Relaxed surfaces of Ti5Si3N (P63/mcm)

Miller indices refer to the conventional cell with roughly a = 7.4 Å, c = 5.1 Å. A slab's termination, or an adsorbate's site, needn't be the most stable one. Unless it was free, the lattice is the bulk crystal's, which may come from another functional.

A (11-22) slab (10 N, 30 Si and 50 Ti atoms), relaxed in r2SCAN:
90
Lattice="9.0179 0 0 0 12.8191 0 0 0 24.5058" pbc="T T F"
Si 6.297 0 7.502
Ti 1.641 1.469 7.779
Ti 1.641 11.35 7.779
N 2.951 0 7.895
Ti 7.367 2.208 7.889
Si 5.445 3.798 7.881
Ti 2.941 4.239 7.905
Ti 2.941 8.58 7.905
Si 5.445 9.021 7.881
Ti 7.367 10.611 7.889
Ti 5.501 6.41 8.145
N 7.388 6.41 8.141
Si 0.471 3.784 8.194
Si 0.471 9.035 8.194
Ti 0.359 6.41 8.252
Si 8.639 0 8.482
Ti 4.392 1.436 8.657
Ti 4.392 11.383 8.657
Si 3 6.41 9.201
Ti 7.495 4.89 9.573
Ti 7.495 7.929 9.573
Si 2.441 2.626 9.93
Si 2.441 10.193 9.93
Ti 2.276 0 10.14
N 4.384 0 10.141
Ti 8.894 2.092 10.092
Ti 8.894 10.727 10.092
Si 6.342 2.626 10.249
Ti 4.341 4.352 10.159
N 8.932 6.41 10.151
Ti 4.341 8.467 10.159
Si 6.342 10.193 10.249
Ti 6.571 0 10.263
Ti 1.371 4.935 10.744
Ti 1.371 7.884 10.744
Si 5.749 6.41 10.878
Si 0.079 0 11.59
Ti 4.46 1.473 11.686
Ti 4.46 11.347 11.686
Si 8.418 3.78 12.021
Si 8.418 9.04 12.021
Ti 8.259 6.41 12.144
N 5.887 0 12.253
Ti 1.378 2.134 12.253
Ti 5.887 4.228 12.253
N 1.378 6.41 12.253
Ti 5.887 8.591 12.253
Ti 1.378 10.686 12.253
Ti 3.516 6.41 12.361
Si 3.356 3.78 12.485
Si 3.356 9.04 12.485
Ti 7.315 1.473 12.819
Ti 7.315 11.347 12.819
Si 2.678 0 12.916
Si 6.026 6.41 13.628
Ti 1.386 4.935 13.762
Ti 1.386 7.884 13.762
Ti 5.203 0 14.243
Si 5.433 2.626 14.257
Ti 7.434 4.352 14.347
Ti 7.434 8.467 14.347
Si 5.433 10.193 14.257
Ti 0.48 0 14.366
N 7.391 0 14.365
Ti 2.881 2.092 14.413
N 2.843 6.41 14.355
Ti 2.881 10.727 14.413
Si 0.316 2.626 14.576
Si 0.316 10.193 14.576
Ti 4.28 4.89 14.933
Ti 4.28 7.929 14.933
Si 8.775 6.41 15.305
Ti 7.383 1.436 15.848
Ti 7.383 11.383 15.848
Si 3.136 0 16.024
Si 2.286 3.784 16.312
Ti 2.397 6.41 16.254
Si 2.286 9.035 16.312
N 4.387 6.41 16.365
Ti 6.273 6.41 16.361
N 8.824 0 16.611
Ti 4.408 2.208 16.617
Si 6.33 3.798 16.624
Ti 8.834 4.239 16.601
Ti 8.834 8.58 16.601
Si 6.33 9.021 16.624
Ti 4.408 10.611 16.617
Ti 1.116 1.469 16.727
Ti 1.116 11.35 16.727
Si 5.478 0 17.004

A (10-11) slab (6 N, 18 Si and 30 Ti atoms), relaxed in r2SCAN with the first 21 atoms held:
54
Lattice="7.4011 0 0 3.7006 8.2236 0 0 0 26.1904" pbc="T T F"
Ti 3.701 1.563 10.78
Si 5.886 7.695 10.809
Ti 6.553 2.89 11.366
N 7.401 4.842 11.449
Ti 8.249 6.794 11.533
Si 1.515 1.989 12.09
Ti 3.701 8.121 12.119
Si 3.031 5.649 12.453
Ti 5.705 5.649 12.453
Si 5.216 1.085 12.817
Ti 3.701 3.177 12.788
Ti 8.249 4.504 13.374
Ti 2.853 0.184 13.541
N 7.401 6.456 13.457
Ti 7.401 1.511 14.127
Si 5.886 3.603 14.098
Si 4.371 7.263 14.461
Ti 9.097 7.263 14.461
Si 2.185 2.699 14.825
Ti 3.701 4.791 14.796
Ti 6.553 6.118 15.381
N 7.126 1.727 7.432
Ti 10.362 8.099 7.63
Ti 8.2 3.394 7.735
Ti 3.849 4.87 7.99
Si 5.217 7.089 8.155
Si 3.056 2.465 8.431
Si 8.918 5.922 8.391
Ti 5.692 2.451 8.622
Ti 7.515 8.077 8.707
Ti 0.895 1.27 9.397
N 7.411 3.231 9.482
Ti 6.549 5.236 9.579
Si 5.899 0.428 10.129
Ti 3.599 6.491 10.07
Si 4.365 4.047 10.411
Ti 9.106 4.069 10.483
Ti 4.574 1.8 15.478
N 7.393 8.111 15.468
Ti 7.403 3.192 16.139
Si 8.889 5.297 16.221
Ti 2.032 0.68 16.539
Si 6.743 0.703 16.512
Ti 3.707 6.474 16.771
Si 5.206 4.358 16.945
Ti 8.213 7.747 17.304
Ti 2.777 3.36 17.388
N 3.718 1.52 17.546
Si 5.873 6.763 18.081
Ti 5.423 2.137 18.171
Ti 7.408 4.754 18.327
Si 8.018 2.157 18.447
Si 9.588 5.823 18.654
Ti 3.64 7.983 18.859

A (0001) slab (8 N, 24 Si and 40 Ti atoms), relaxed in r2SCAN:
72
Lattice="7.4011 0 0 0 12.8191 0 0 0 25.0045" pbc="T T F"
Ti 3.771 2.158 7.358
Ti 3.771 10.661 7.358
N 3.485 6.41 7.601
Si 1.499 2.538 8.346
Si 1.499 10.281 8.346
Si 4.459 0 8.467
Si 5.218 3.776 8.699
Ti 2.929 4.976 8.699
Ti 5.269 6.41 8.7
Ti 2.929 7.843 8.699
Si 5.218 9.043 8.699
Si 0.587 6.41 8.829
Ti 1.857 0 8.855
Ti 6.519 1.53 8.864
Ti 6.519 11.289 8.864
Ti 0.103 4.17 9.746
Ti 0.103 8.649 9.746
N 0.046 0 9.775
Ti 3.639 2.1 9.9
Ti 3.639 10.72 9.9
N 3.695 6.41 10.039
Si 6.778 6.41 11.01
Si 3 0 11.247
Ti 5.669 0 11.214
Ti 0.856 1.492 11.218
Si 5.884 2.628 11.159
Si 5.884 10.191 11.159
Ti 0.856 11.327 11.218
Si 2.191 3.778 11.294
Ti 4.559 4.936 11.285
Ti 2.01 6.41 11.288
Ti 4.559 7.883 11.285
Si 2.191 9.041 11.294
N 7.361 0 12.414
Ti 3.741 2.106 12.529
Ti 7.361 4.304 12.476
Ti 7.361 8.515 12.476
Ti 3.741 10.714 12.529
N 3.741 6.41 12.59
Ti 1.69 0 13.716
Ti 6.543 1.474 13.72
Si 1.509 2.631 13.71
Si 1.509 10.188 13.71
Ti 6.543 11.346 13.72
Si 5.218 3.781 13.846
Ti 2.845 4.917 13.786
Si 0.7 6.41 13.758
Ti 5.432 6.41 13.79
Ti 2.845 7.902 13.786
Si 5.218 9.038 13.846
Si 4.323 0 13.994
N 0.005 0 14.966
Ti 0.062 4.31 15.104
Ti 0.062 8.509 15.104
N 3.654 6.41 15.229
Ti 3.597 2.239 15.259
Ti 3.597 10.58 15.259
Ti 4.583 4.88 16.141
Ti 1.844 6.41 16.149
Ti 4.583 7.94 16.141
Si 3.114 0 16.176
Ti 5.833 0 16.304
Ti 0.772 1.434 16.305
Si 5.884 2.633 16.306
Si 5.884 10.186 16.306
Ti 0.772 11.385 16.305
Si 6.643 6.41 16.537
Si 2.202 3.872 16.659
Si 2.202 8.948 16.659
N 0.216 0 17.403
Ti 7.33 4.251 17.647
Ti 7.33 8.568 17.647

A (10-10) slab (4 N, 12 Si and 20 Ti atoms), relaxed in r2SCAN:
36
Lattice="5.1522 0 0 0 7.4011 0 0 0 26.3588" pbc="T T F"
Si 1.288 2.183 7.377
Si 3.864 5.218 7.377
Ti 0 0 7.798
Ti 2.576 0 7.798
Ti 3.864 2.877 8.534
Ti 1.288 4.524 8.534
Si 3.864 0.662 9.936
Si 1.288 6.739 9.936
Ti 1.288 2.018 9.998
N 0 3.701 9.989
N 2.576 3.701 9.989
Ti 3.864 5.383 9.998
Ti 3.864 2.838 11.459
Ti 1.288 4.563 11.459
Ti 0 0 12.087
Ti 2.576 0 12.087
Si 1.288 2.187 12.606
Si 3.864 5.214 12.606
Si 3.864 1.513 13.753
Si 1.288 5.888 13.753
Ti 0 3.701 14.271
Ti 2.576 3.701 14.271
Ti 1.288 0.862 14.9
Ti 3.864 6.539 14.9
N 0 0 16.37
N 2.576 0 16.37
Ti 3.864 1.683 16.361
Si 1.288 3.038 16.423
Si 3.864 4.363 16.423
Ti 1.288 5.718 16.361
Ti 1.288 0.824 17.825
Ti 3.864 6.578 17.825
Ti 0 3.701 18.561
Ti 2.576 3.701 18.561
Si 3.864 1.518 18.982
Si 1.288 5.883 18.982

A (10-12) slab (10 N, 30 Si and 50 Ti atoms), relaxed in r2SCAN with the first 36 atoms held:
90
Lattice="7.4011 0 0 0 13.8158 0 0 0 26.502" pbc="T T F"
Si 2.185 6.874 11.117
Si 1.515 13.782 11.117
N 0 2.882 11.334
N 3.701 9.79 11.334
Si 5.886 5.798 11.55
Si 5.216 12.706 11.55
Ti 0.848 4.725 11.981
Ti 2.853 11.633 11.981
Ti 3.701 0.9 12.131
Ti 0 7.808 12.131
Si 3.031 3.362 12.529
Ti 5.705 3.362 12.529
Si 0.67 10.27 12.529
Ti 5.397 10.27 12.529
Ti 3.701 5.825 12.927
Ti 0 12.733 12.927
Ti 0.848 2 13.077
Ti 2.853 8.908 13.077
Si 5.886 0.927 13.508
Si 5.216 7.835 13.508
N 0 3.843 13.724
N 3.701 10.751 13.724
Si 1.515 6.758 13.94
Si 2.185 13.666 13.94
Ti 6.553 5.686 14.371
Ti 4.549 12.594 14.371
Ti 3.701 1.86 14.521
Ti 0 8.768 14.521
Ti 1.696 4.323 14.919
Si 4.371 4.323 14.919
Ti 2.005 11.231 14.919
Si 6.731 11.231 14.919
Ti 3.701 6.786 15.318
Ti 0 13.694 15.318
Ti 6.553 2.96 15.467
Ti 4.549 9.868 15.467
Ti 0.068 5.938 7.349
Ti 3.633 12.846 7.349
Si 2.999 1.455 7.67
Si 0.702 8.363 7.67
Ti 3.769 3.854 8.049
Ti 7.333 10.762 8.049
Ti 5.635 1.492 8.08
Ti 5.467 8.4 8.08
Ti 0.876 0.144 8.562
Si 5.216 5.902 8.611
Ti 2.825 7.052 8.562
Si 5.886 12.81 8.611
N 7.356 1.904 8.892
N 3.745 8.812 8.892
Si 1.551 4.81 9.023
Si 2.15 11.718 9.023
Ti 6.583 3.769 9.638
Ti 4.519 10.677 9.638
Ti 0.002 6.831 9.712
Ti 3.698 13.739 9.712
Ti 1.675 2.413 10.099
Si 4.367 2.422 10.146
Ti 2.026 9.321 10.099
Si 6.735 9.33 10.146
Ti 3.705 4.871 10.49
Ti 7.396 11.778 10.49
Ti 6.523 1.028 10.772
Ti 4.578 7.936 10.772
Si 1.51 1.91 16.04
Si 2.191 8.818 16.04
N 0 4.809 16.109
N 3.701 11.717 16.109
Si 5.22 0.86 16.391
Si 5.881 7.768 16.391
Ti 0.859 6.644 16.739
Ti 2.841 13.552 16.739
Ti 3.698 2.913 17.02
Ti 0.002 9.821 17.02
Ti 5.691 5.263 17.213
Ti 5.411 12.171 17.213
Si 3.003 5.285 17.294
Si 0.697 12.192 17.294
Ti 0.742 4.029 17.822
Ti 2.958 10.937 17.822
Ti 7.373 0.759 17.885
Ti 3.729 7.667 17.885
Si 5.874 2.714 18.198
Si 5.227 9.622 18.198
Si 2.146 1.739 18.545
N 7.243 5.729 18.48
Si 1.554 8.647 18.545
N 3.859 12.637 18.48
Ti 4.41 0.566 18.867
Ti 6.692 7.474 18.867
